Relaxed structures from a DFT study of Si on Zr's site in a stack of orthorhombic Hf0.5Zr0.5O2 between W(001) electrodes with 6.0 more O per nm²

They can include metastable forms and reference structures, such as a clean host or a free molecule. Learned potentials proposed many of the starting structures, and made any amorphous part.

A periodic cell (Hf30O136SiW78Zr29), relaxed in r2SCAN:
274
Lattice="11.3919 0 0 0.3881 11.6729 0 0.3466 0.543 26.3883" pbc="T T T"
W 9.353 5.001 0.031
W 11.259 7.67 0.005
W 8.562 9.492 0.034
W 10.012 0.467 0.145
W 3.046 1.589 0.103
W 0.506 3.271 0.086
W 2.366 5.984 0.068
W 6.773 6.912 0.053
W 4.146 8.792 0.051
W 7.801 0.132 1.592
W 0.813 1.001 1.575
W 5.253 2.039 1.57
W 9.634 2.752 1.603
W 2.702 3.818 1.585
W 7.113 4.625 1.556
W 11.488 5.483 1.608
W 4.536 6.53 1.576
W 8.973 7.262 1.588
W 1.974 8.263 1.563
W 6.361 9.197 1.557
W 10.756 9.927 1.574
W 3.817 11.019 1.582
W 6.754 6.901 3.148
W 10.014 0.567 3.215
W 3.055 1.536 3.192
W 7.456 2.389 3.18
W 0.469 3.271 3.204
W 4.909 4.229 3.167
W 9.293 5.054 3.187
W 2.319 6.009 3.183
W 11.142 7.76 3.177
W 4.177 8.725 3.168
W 8.582 9.562 3.167
W 1.595 10.484 3.168
W 6.008 11.412 3.161
W 4.542 6.467 4.649
W 0.847 1.058 4.713
W 5.263 1.964 4.728
W 9.655 2.824 4.734
W 2.695 3.758 4.669
W 7.093 4.632 4.728
W 11.491 5.524 4.723
W 8.928 7.322 4.714
W 1.963 8.247 4.677
W 6.375 9.146 4.683
W 10.784 10.023 4.703
W 3.818 10.954 4.681
W 7.814 0.135 4.765
W 9.991 0.657 6.341
W 3.093 1.498 6.329
W 7.419 2.369 6.327
W 4.923 4.233 6.336
W 9.254 5.055 6.313
W 2.335 6.017 6.276
W 6.7 6.916 6.264
W 11.115 7.772 6.267
W 4.139 8.709 6.316
W 8.643 9.566 6.314
W 1.642 10.485 6.278
W 6.007 11.333 6.305
W 0.493 3.319 6.358
W 2.733 3.814 7.649
W 4.524 6.464 7.655
W 6.471 9.156 7.74
W 0.855 0.99 7.804
W 1.748 8.084 7.81
W 10.902 10.142 7.767
W 3.75 10.895 7.78
W 5.379 1.873 7.883
W 9.656 2.89 7.865
W 11.44 5.732 7.919
W 7.249 4.762 8.04
W 8.735 7.145 7.961
W 8.2 11.526 8.119
O 8.251 3.605 9.244
O 10.037 6.275 9.19
O 6.22 0.716 9.297
O 11.832 11.357 9.34
O 10.598 9.022 9.437
O 1.688 1.74 9.534
O 2.845 4.161 9.516
O 5.622 9.09 9.486
O 4.342 6.61 9.588
O 8.874 0.874 9.701
O 3.441 10.548 9.724
O 10.621 3.005 9.802
O 1.774 8.162 9.824
O 5.083 2.908 9.861
O 0.759 5.561 9.926
O 8.195 10.305 9.88
O 8.046 7.438 10.008
O 6.68 5.388 10.071
Zr 3.695 8.43 10.433
Zr 1.082 3.636 10.535
Zr 11.277 7.366 10.533
Zr 10.174 10.756 10.539
Zr 4.54 4.807 10.594
Zr 2.113 11.785 10.717
Zr 8.857 2.486 10.84
Zr 5.276 1.251 11.04
Zr 7.058 9.057 10.95
Si 7.895 6.059 11.081
O 9.577 6.457 11.801
O 7.109 1.883 11.889
O 2.861 4.089 11.944
O 8.195 4.502 11.859
O 3.608 6.691 11.922
O 10.573 9.002 11.938
O 0.603 11.141 11.92
O 6.237 11.12 11.898
O 3.407 0.473 12.037
O 1.196 1.898 12.003
O 5.202 8.737 11.962
O 2.777 9.574 12.209
O 7.213 7.062 12.284
O 9.628 11.887 12.347
O 0.411 4.621 12.425
O 5.491 4.991 12.489
O 0.971 7.313 12.458
O 9.93 2.692 12.597
O 4.847 2.428 12.708
O 8.061 9.603 12.671
Hf 2.094 5.727 13.115
Hf 0.922 9.309 13.144
Hf 4.544 10.383 13.128
Hf 2.87 2.386 13.238
Hf 9.941 4.688 13.187
Hf 5.244 6.957 13.206
Hf 7.824 11.649 13.232
Hf 11.039 1.054 13.25
Hf 6.569 3.462 13.276
Hf 9.175 8.03 13.259
O 7.211 1.691 14.442
O 8.12 4.213 14.445
O 9.664 6.343 14.442
O 5.122 8.699 14.433
O 0.64 11.008 14.43
O 6.028 11.188 14.432
O 1.174 1.832 14.518
O 2.718 4.014 14.507
O 3.596 6.497 14.469
O 10.572 8.833 14.491
O 3.354 10.467 14.826
O 0.976 5.767 14.947
O 1.616 8.421 14.931
O 9.921 1.1 15.008
O 3.62 1.396 14.951
O 10.551 3.781 15.011
O 6.05 6.09 14.962
O 7.894 8.082 14.963
O 8.493 10.791 15.014
O 5.503 3.466 15.078
Zr 5.499 1.411 15.744
Zr 8.851 2.66 15.748
Zr 6.803 9.634 15.729
Zr 1.021 3.762 15.802
Zr 4.351 4.981 15.802
Zr 7.927 6.086 15.753
Zr 11.336 7.28 15.78
Zr 3.462 8.413 15.755
Zr 10.386 10.749 15.784
Zr 2.348 11.964 15.785
O 7.326 1.903 17.01
O 8.214 4.413 17.015
O 9.748 6.59 17.01
O 5.279 8.926 17.004
O 10.68 9.076 17.028
O 0.788 11.279 16.999
O 6.178 11.409 16.996
O 1.335 2.098 17.083
O 2.849 4.265 17.107
O 3.747 6.764 17.051
O 2.831 9.485 17.435
O 3.134 0.374 17.527
O 4.879 2.403 17.522
O 10.042 2.716 17.507
O 0.401 4.798 17.524
O 5.558 5.047 17.529
O 7.308 7.087 17.516
O 1.113 7.369 17.511
O 7.997 9.703 17.485
O 9.772 11.753 17.544
Hf 11.111 1.156 18.299
Hf 6.613 3.464 18.27
Hf 9.893 4.729 18.286
Hf 5.427 7.042 18.321
Hf 9.029 8.132 18.283
Hf 0.959 9.401 18.267
Hf 4.585 10.461 18.285
Hf 7.865 11.716 18.256
Hf 3.003 2.398 18.354
Hf 2.123 5.798 18.376
O 10.557 8.876 19.547
O 0.666 11.045 19.511
O 6.1 11.185 19.535
O 7.233 1.712 19.552
O 1.226 1.826 19.644
O 8.138 4.188 19.557
O 9.616 6.388 19.567
O 3.659 6.479 19.631
O 5.117 8.706 19.555
O 2.669 4.009 19.687
O 9.948 1.162 20.016
O 3.702 1.405 20.048
O 5.435 3.48 19.972
O 10.616 3.786 19.987
O 6.102 6.108 20.044
O 7.875 8.155 20.022
O 1.643 8.427 19.955
O 3.396 10.459 20.009
O 8.531 10.785 19.995
O 0.955 5.804 20.092
Zr 5.583 1.425 20.809
Zr 8.91 2.692 20.845
Zr 11.295 7.37 20.827
Zr 10.379 10.794 20.779
Zr 4.414 4.938 20.925
Zr 7.929 6.146 20.888
Zr 3.453 8.454 20.876
Zr 6.858 9.686 20.886
Zr 2.417 11.984 20.861
Zr 0.975 3.781 21.006
O 0.823 11.236 22.037
O 8.272 4.469 22.138
O 5.306 8.988 22.135
O 10.691 9.177 22.125
O 6.236 11.477 22.104
O 7.412 1.964 22.193
O 9.811 6.652 22.158
O 3.765 6.816 22.234
O 1.416 2.086 22.303
O 2.908 4.319 22.342
O 4.981 2.602 22.411
O 10.328 2.912 22.401
O 1.228 7.585 22.429
O 5.755 5.165 22.493
O 8.146 9.842 22.532
O 9.818 11.992 22.465
O 0.48 5.012 22.637
O 7.366 7.29 22.582
O 2.866 9.557 22.559
O 3.648 12.105 22.572
Hf 11.1 1.161 23.23
Hf 0.96 9.56 23.337
Hf 3.235 2.383 23.38
Hf 6.669 3.54 23.391
Hf 9.935 4.822 23.386
Hf 2.141 6.06 23.359
Hf 5.51 7.093 23.401
Hf 9.137 8.232 23.445
Hf 4.631 10.491 23.431
Hf 7.915 11.792 23.407
O 10.836 8.78 24.625
O 6.264 11.049 24.609
O 0.961 11.318 24.568
O 8.31 3.875 24.67
O 9.349 6.385 24.656
O 5.034 8.639 24.667
O 5.198 3.812 24.757
O 3.69 6.001 24.801
O 4.127 1.323 24.911
O 6.998 1.67 24.873
O 10.26 1.829 24.873
O 9.121 11.056 24.855
O 2.111 3.035 25.007
O 6.366 6.238 25.042
O 1.488 7.269 25.004
O 11.05 4.567 25.101
O 7.995 8.652 25.091
O 3.298 10.338 25.066
W 5.251 4.891 26.315
W 6.317 12.07 26.305
W 7.806 2.92 26.372
W 1.927 10.946 26.382

A periodic cell (Hf30O136SiW78Zr29), relaxed in r2SCAN:
274
Lattice="11.3919 0 0 0.3881 11.6729 0 0.3466 0.543 26.3883" pbc="T T T"
W 9.295 4.934 0.014
W 6.713 6.85 0.042
W 11.201 7.582 0.005
W 8.499 9.435 0.037
W 1.542 10.367 0.008
W 9.932 0.371 0.105
W 2.981 1.49 0.112
W 0.448 3.184 0.089
W 2.302 5.898 0.083
W 4.08 8.718 0.056
W 7.05 4.565 1.541
W 7.741 0.064 1.569
W 0.747 0.919 1.571
W 5.195 1.978 1.552
W 9.577 2.672 1.597
W 2.635 3.726 1.583
W 11.418 5.393 1.606
W 4.478 6.453 1.565
W 8.913 7.196 1.571
W 1.905 8.18 1.557
W 6.298 9.127 1.551
W 10.704 9.851 1.563
W 3.761 10.935 1.582
W 6.69 6.823 3.141
W 9.958 0.482 3.178
W 2.996 1.451 3.194
W 7.392 2.317 3.163
W 0.404 3.188 3.207
W 4.844 4.149 3.153
W 9.232 4.977 3.172
W 2.251 5.921 3.177
W 11.08 7.679 3.169
W 4.115 8.64 3.162
W 8.521 9.488 3.159
W 1.542 10.401 3.166
W 5.948 11.337 3.156
W 4.467 6.367 4.631
W 0.795 0.971 4.705
W 5.199 1.885 4.71
W 9.592 2.741 4.731
W 2.623 3.668 4.672
W 7.033 4.553 4.706
W 11.429 5.442 4.718
W 8.871 7.243 4.693
W 1.905 8.164 4.665
W 6.319 9.068 4.681
W 10.735 9.944 4.68
W 3.771 10.872 4.681
W 8.149 11.734 4.725
W 6.626 6.802 6.239
W 9.957 0.515 6.268
W 3.037 1.386 6.343
W 7.364 2.288 6.296
W 4.84 4.142 6.326
W 9.208 4.981 6.299
W 2.245 5.911 6.274
W 11.073 7.717 6.265
W 4.084 8.599 6.285
W 8.585 9.528 6.307
W 1.612 10.4 6.284
W 5.977 11.275 6.319
W 0.381 3.226 6.358
W 2.608 3.681 7.644
W 4.425 6.431 7.633
W 0.753 0.992 7.776
W 8.748 7.216 7.798
W 1.74 8.005 7.797
W 6.403 9.003 7.762
W 10.837 10.054 7.758
W 3.811 10.73 7.764
W 5.317 1.852 7.851
W 9.458 2.521 7.925
W 7.242 4.534 7.925
W 11.278 5.74 7.968
W 8.273 11.586 8.116
O 9.893 6.447 9.237
O 7.621 8.047 9.242
O 6.258 0.825 9.298
O 8.047 3.398 9.275
O 11.857 11.363 9.332
O 9.098 1.05 9.49
O 1.566 1.817 9.493
O 2.704 4.234 9.484
O 10.551 9.048 9.48
O 5.416 9.342 9.511
O 4.28 6.675 9.57
O 3.285 10.633 9.678
O 4.894 2.911 9.842
O 1.758 8.167 9.805
O 6.531 5.333 9.889
O 10.541 3.228 9.979
O 0.639 5.602 9.951
O 8.253 10.595 9.98
Zr 3.665 8.51 10.434
Zr 4.347 4.825 10.496
Zr 10.236 10.805 10.532
Zr 1.006 3.7 10.587
Zr 11.253 7.404 10.586
Zr 1.716 0.223 10.723
Zr 7.02 9.204 10.797
Zr 8.909 2.486 10.921
Zr 5.291 1.335 11.026
Si 7.144 5.591 11.343
O 7.102 1.909 11.907
O 2.894 4.181 11.948
O 8.231 4.488 11.868
O 3.719 6.682 11.949
O 0.634 11.245 11.949
O 6.225 11.177 11.895
O 3.428 0.561 12.029
O 1.219 1.99 12.021
O 9.912 6.577 12.042
O 7.256 7.113 11.959
O 5.234 8.804 11.975
O 10.658 9.116 11.965
O 9.242 0.393 12.235
O 2.813 9.651 12.2
O 5.818 5.091 12.277
O 0.486 4.655 12.514
O 1.122 7.41 12.462
O 8.11 9.633 12.541
O 4.851 2.587 12.671
O 9.957 2.782 12.693
Hf 2.13 5.804 13.146
Hf 4.565 10.452 13.121
Hf 2.894 2.454 13.245
Hf 10.004 4.806 13.223
Hf 5.272 7.088 13.229
Hf 9.231 8.082 13.238
Hf 0.977 9.374 13.164
Hf 7.85 11.633 13.181
Hf 11.065 1.137 13.279
Hf 6.61 3.382 13.387
O 7.226 1.689 14.449
O 5.115 8.753 14.445
O 0.655 11.067 14.448
O 6.078 11.199 14.432
O 1.206 1.895 14.535
O 2.774 4.069 14.53
O 8.155 4.246 14.466
O 9.655 6.394 14.543
O 3.652 6.56 14.476
O 10.609 8.855 14.501
O 7.824 8.097 14.848
O 3.365 10.519 14.821
O 3.668 1.422 14.904
O 6.094 6.069 14.861
O 8.558 10.778 14.931
O 9.938 1.138 15.015
O 1.02 5.83 14.969
O 1.643 8.477 14.96
O 5.509 3.48 15.09
O 10.597 3.858 15.065
Zr 6.848 9.659 15.73
Zr 1.99 0.341 15.79
Zr 5.507 1.42 15.789
Zr 8.918 2.712 15.778
Zr 1.066 3.82 15.827
Zr 4.381 5.039 15.821
Zr 7.941 6.123 15.772
Zr 11.356 7.325 15.809
Zr 3.474 8.473 15.785
Zr 10.415 10.783 15.797
O 7.364 1.954 17.01
O 8.266 4.463 17.035
O 5.315 8.986 17.011
O 10.732 9.122 17.04
O 0.835 11.326 17.015
O 6.243 11.442 17.007
O 1.385 2.145 17.101
O 2.896 4.321 17.131
O 9.778 6.648 17.057
O 3.802 6.809 17.057
O 8.08 9.749 17.433
O 3.213 0.421 17.483
O 4.915 2.45 17.522
O 10.091 2.755 17.522
O 0.442 4.848 17.543
O 5.638 5.1 17.485
O 7.327 7.172 17.481
O 1.165 7.412 17.521
O 2.868 9.537 17.452
O 9.81 11.805 17.534
Hf 11.158 1.191 18.322
Hf 6.66 3.506 18.273
Hf 9.939 4.773 18.312
Hf 5.466 7.088 18.342
Hf 9.068 8.182 18.309
Hf 0.998 9.442 18.287
Hf 4.624 10.506 18.3
Hf 7.917 11.755 18.268
Hf 3.044 2.439 18.379
Hf 2.154 5.844 18.408
O 0.685 11.074 19.529
O 6.151 11.204 19.54
O 7.273 1.744 19.554
O 8.179 4.213 19.57
O 9.645 6.421 19.591
O 3.707 6.495 19.642
O 5.141 8.738 19.569
O 10.601 8.897 19.561
O 1.273 1.841 19.664
O 2.694 4.033 19.707
O 5.452 3.513 19.937
O 9.972 1.196 20.015
O 3.752 1.409 20.027
O 10.661 3.816 19.997
O 6.15 6.119 20.027
O 7.885 8.186 20.007
O 1.69 8.448 19.953
O 3.419 10.496 19.994
O 8.581 10.796 19.975
O 0.991 5.839 20.113
Zr 5.627 1.447 20.809
Zr 10.41 10.834 20.804
Zr 8.947 2.724 20.864
Zr 4.452 4.947 20.938
Zr 7.965 6.17 20.895
Zr 11.339 7.407 20.852
Zr 3.484 8.496 20.895
Zr 6.897 9.72 20.917
Zr 2.471 12.011 20.9
Zr 1.011 3.798 21.041
O 8.313 4.502 22.149
O 10.745 9.221 22.131
O 0.853 11.296 22.059
O 6.31 11.524 22.106
O 7.447 2.019 22.204
O 9.843 6.702 22.167
O 3.817 6.857 22.249
O 5.331 9.055 22.157
O 1.485 2.123 22.325
O 5.009 2.656 22.353
O 10.394 2.951 22.397
O 2.935 4.357 22.353
O 1.295 7.645 22.436
O 5.8 5.192 22.483
O 2.884 9.645 22.52
O 8.21 9.874 22.523
O 9.854 12.046 22.47
O 3.339 0.48 22.57
O 0.505 5.066 22.644
O 7.395 7.337 22.559
Hf 11.144 1.212 23.258
Hf 0.995 9.61 23.348
Hf 3.321 2.427 23.429
Hf 6.674 3.56 23.42
Hf 9.965 4.858 23.385
Hf 2.172 6.087 23.357
Hf 5.562 7.121 23.386
Hf 7.964 11.831 23.43
Hf 9.171 8.262 23.463
Hf 4.643 10.531 23.482
O 10.875 8.769 24.609
O 6.325 11.014 24.595
O 0.938 11.347 24.597
O 5.048 3.747 24.668
O 8.295 3.915 24.705
O 9.373 6.393 24.653
O 5.036 8.615 24.676
O 6.983 1.687 24.841
O 3.652 5.937 24.836
O 4.144 1.224 24.923
O 10.176 1.804 24.858
O 9.159 11.03 24.87
O 2.072 2.928 25.017
O 6.334 6.169 25.009
O 1.431 7.162 25.016
O 3.237 10.263 25.046
O 11.022 4.5 25.094
O 7.967 8.612 25.076
W 5.173 4.819 26.276
W 6.25 12.019 26.3
W 7.761 2.897 26.376

A periodic cell (Hf30O136SiW78Zr29), relaxed in r2SCAN:
274
Lattice="11.3919 0 0 0.3881 11.6729 0 0.3466 0.543 26.3883" pbc="T T T"
W 9.343 4.99 0.026
W 6.763 6.903 0.05
W 11.246 7.652 0.004
W 4.134 8.779 0.049
W 8.552 9.482 0.034
W 9.997 0.45 0.137
W 3.035 1.572 0.1
W 0.493 3.253 0.083
W 2.356 5.972 0.068
W 7.102 4.613 1.549
W 7.79 0.12 1.587
W 0.798 0.984 1.571
W 5.242 2.028 1.565
W 9.623 2.737 1.598
W 2.689 3.803 1.579
W 11.475 5.466 1.604
W 4.526 6.519 1.574
W 8.964 7.25 1.585
W 1.961 8.249 1.559
W 6.349 9.186 1.552
W 10.746 9.913 1.572
W 3.807 11.005 1.578
W 6.743 6.886 3.146
W 10.002 0.55 3.211
W 3.043 1.519 3.185
W 7.444 2.374 3.176
W 0.458 3.255 3.199
W 4.895 4.214 3.158
W 9.283 5.04 3.182
W 2.307 5.994 3.176
W 11.131 7.746 3.174
W 4.165 8.711 3.165
W 8.571 9.549 3.167
W 1.583 10.469 3.165
W 5.997 11.398 3.157
W 4.53 6.451 4.642
W 0.834 1.04 4.708
W 5.251 1.946 4.723
W 9.644 2.808 4.727
W 2.682 3.742 4.66
W 7.08 4.616 4.714
W 11.483 5.509 4.718
W 8.92 7.309 4.709
W 1.953 8.231 4.672
W 6.365 9.131 4.676
W 10.773 10.007 4.703
W 3.808 10.94 4.676
W 7.802 0.117 4.76
W 9.98 0.638 6.339
W 3.076 1.481 6.318
W 7.405 2.351 6.319
W 4.9 4.21 6.321
W 9.248 5.044 6.306
W 2.323 5.993 6.267
W 6.688 6.895 6.26
W 11.11 7.763 6.265
W 4.13 8.696 6.311
W 8.629 9.549 6.32
W 1.629 10.465 6.273
W 5.996 11.313 6.305
W 0.479 3.305 6.35
W 2.707 3.777 7.642
W 4.497 6.46 7.637
W 6.449 9.115 7.723
W 0.845 0.958 7.798
W 1.751 8.065 7.805
W 10.892 10.122 7.776
W 3.739 10.901 7.779
W 5.37 1.841 7.889
W 9.646 2.874 7.858
W 7.23 4.665 7.949
W 11.441 5.737 7.936
W 8.764 7.116 7.937
W 8.22 11.536 8.117
O 8.205 3.583 9.225
O 10.054 6.295 9.202
O 6.244 0.728 9.306
O 11.839 11.34 9.339
O 1.653 1.752 9.528
O 2.799 4.151 9.507
O 10.586 9.014 9.455
O 5.633 9.052 9.49
O 4.266 6.607 9.561
O 8.891 0.878 9.704
O 3.461 10.559 9.722
O 10.607 3.039 9.777
O 1.783 8.185 9.812
O 4.994 2.874 9.859
O 0.766 5.579 9.944
O 8.205 10.294 9.868
O 6.509 5.313 10.017
O 8.022 7.332 10.002
Zr 3.703 8.44 10.434
Zr 1.06 3.643 10.547
Zr 10.191 10.763 10.549
Zr 4.459 4.806 10.593
Zr 11.287 7.38 10.588
Zr 2.13 11.806 10.713
Zr 8.861 2.504 10.834
Zr 7.08 9.049 10.942
Zr 5.286 1.267 11.048
Si 7.655 6.001 10.984
O 8.277 4.619 11.735
O 7.11 1.945 11.882
O 2.872 4.098 11.95
O 3.645 6.681 11.915
O 6.259 11.126 11.903
O 0.625 11.19 11.928
O 3.417 0.485 12.034
O 1.208 1.924 12.003
O 9.845 6.565 11.976
O 5.223 8.745 11.965
O 10.636 9.069 11.963
O 7.207 7.036 12.243
O 2.803 9.598 12.197
O 9.243 0.257 12.339
O 0.45 4.625 12.448
O 5.513 4.992 12.476
O 1.071 7.365 12.468
O 9.939 2.747 12.574
O 8.1 9.603 12.635
O 4.846 2.422 12.732
Hf 2.108 5.744 13.125
Hf 4.562 10.394 13.124
Hf 11.038 1.096 13.246
Hf 2.872 2.398 13.248
Hf 9.963 4.772 13.165
Hf 5.256 6.965 13.212
Hf 0.966 9.343 13.161
Hf 7.841 11.648 13.238
Hf 6.542 3.469 13.307
Hf 9.23 8.048 13.276
O 7.216 1.694 14.441
O 8.133 4.237 14.391
O 5.128 8.708 14.434
O 0.648 11.04 14.435
O 6.043 11.191 14.438
O 1.179 1.851 14.52
O 2.734 4.026 14.517
O 9.665 6.356 14.511
O 3.607 6.513 14.473
O 10.604 8.844 14.511
O 3.356 10.479 14.815
O 7.88 8.089 14.944
O 9.919 1.116 15.003
O 3.625 1.403 14.959
O 10.56 3.801 15.003
O 0.988 5.786 14.95
O 6.054 6.086 14.958
O 1.627 8.441 14.961
O 8.511 10.783 14.999
O 5.51 3.47 15.095
Zr 8.861 2.688 15.726
Zr 6.812 9.636 15.734
Zr 5.507 1.409 15.751
Zr 1.02 3.776 15.801
Zr 4.35 4.996 15.812
Zr 7.93 6.105 15.757
Zr 11.346 7.288 15.803
Zr 3.474 8.427 15.761
Zr 10.403 10.762 15.788
Zr 2.353 11.976 15.783
O 7.339 1.913 17.003
O 8.219 4.423 16.997
O 9.754 6.607 17.04
O 5.287 8.938 17.009
O 10.69 9.091 17.038
O 0.798 11.292 17.004
O 6.189 11.417 17
O 1.341 2.11 17.082
O 2.856 4.274 17.115
O 3.755 6.772 17.053
O 2.841 9.494 17.443
O 3.141 0.382 17.527
O 4.888 2.406 17.527
O 10.049 2.73 17.495
O 0.405 4.814 17.523
O 5.566 5.057 17.531
O 7.311 7.106 17.517
O 1.12 7.379 17.533
O 8.009 9.714 17.481
O 9.782 11.763 17.544
Hf 11.115 1.172 18.297
Hf 6.62 3.469 18.263
Hf 9.896 4.741 18.284
Hf 5.433 7.052 18.327
Hf 9.037 8.147 18.295
Hf 0.97 9.413 18.274
Hf 4.591 10.473 18.289
Hf 7.877 11.727 18.256
Hf 3.009 2.406 18.354
Hf 2.129 5.803 18.385
O 7.242 1.722 19.549
O 8.144 4.199 19.548
O 0.674 11.057 19.515
O 6.108 11.196 19.537
O 1.231 1.837 19.644
O 9.623 6.395 19.579
O 3.665 6.487 19.634
O 5.125 8.716 19.559
O 10.565 8.886 19.554
O 2.676 4.016 19.691
O 9.952 1.171 20.015
O 3.706 1.411 20.048
O 5.443 3.487 19.969
O 10.621 3.793 19.982
O 6.107 6.116 20.048
O 7.88 8.163 20.028
O 1.648 8.439 19.966
O 3.404 10.467 20.012
O 8.539 10.792 19.993
O 0.964 5.81 20.101
Zr 5.59 1.431 20.805
Zr 8.913 2.702 20.84
Zr 11.301 7.378 20.831
Zr 10.386 10.803 20.78
Zr 4.42 4.941 20.925
Zr 7.935 6.153 20.889
Zr 3.461 8.462 20.879
Zr 6.862 9.697 20.889
Zr 2.421 11.992 20.86
Zr 0.978 3.785 21.006
O 0.829 11.244 22.04
O 8.276 4.473 22.135
O 5.31 8.997 22.138
O 10.695 9.185 22.127
O 6.242 11.486 22.105
O 7.419 1.97 22.19
O 9.816 6.659 22.163
O 3.771 6.821 22.236
O 1.423 2.091 22.301
O 2.912 4.322 22.344
O 4.986 2.605 22.405
O 10.335 2.917 22.397
O 1.231 7.592 22.436
O 5.759 5.167 22.494
O 8.15 9.847 22.533
O 9.823 11.996 22.468
O 0.482 5.016 22.639
O 7.37 7.294 22.584
O 2.868 9.563 22.559
O 3.652 12.109 22.573
Hf 11.105 1.169 23.231
Hf 0.963 9.566 23.335
Hf 3.243 2.386 23.381
Hf 6.67 3.54 23.391
Hf 9.938 4.827 23.384
Hf 2.144 6.062 23.357
Hf 5.516 7.095 23.397
Hf 9.14 8.237 23.445
Hf 4.632 10.497 23.435
Hf 7.921 11.797 23.408
O 10.84 8.778 24.623
O 6.271 11.041 24.607
O 0.957 11.321 24.574
O 5.182 3.804 24.746
O 8.307 3.879 24.673
O 9.348 6.384 24.656
O 5.033 8.634 24.666
O 3.684 5.991 24.805
O 4.13 1.31 24.91
O 6.996 1.67 24.866
O 10.252 1.827 24.87
O 9.127 11.053 24.858
O 2.102 3.014 25.006
O 6.36 6.228 25.038
O 1.477 7.248 25.007
O 11.044 4.559 25.099
O 7.991 8.647 25.089
O 3.289 10.328 25.064
W 5.238 4.881 26.307
W 6.305 12.062 26.301
W 7.799 2.916 26.371
W 1.92 10.944 26.383
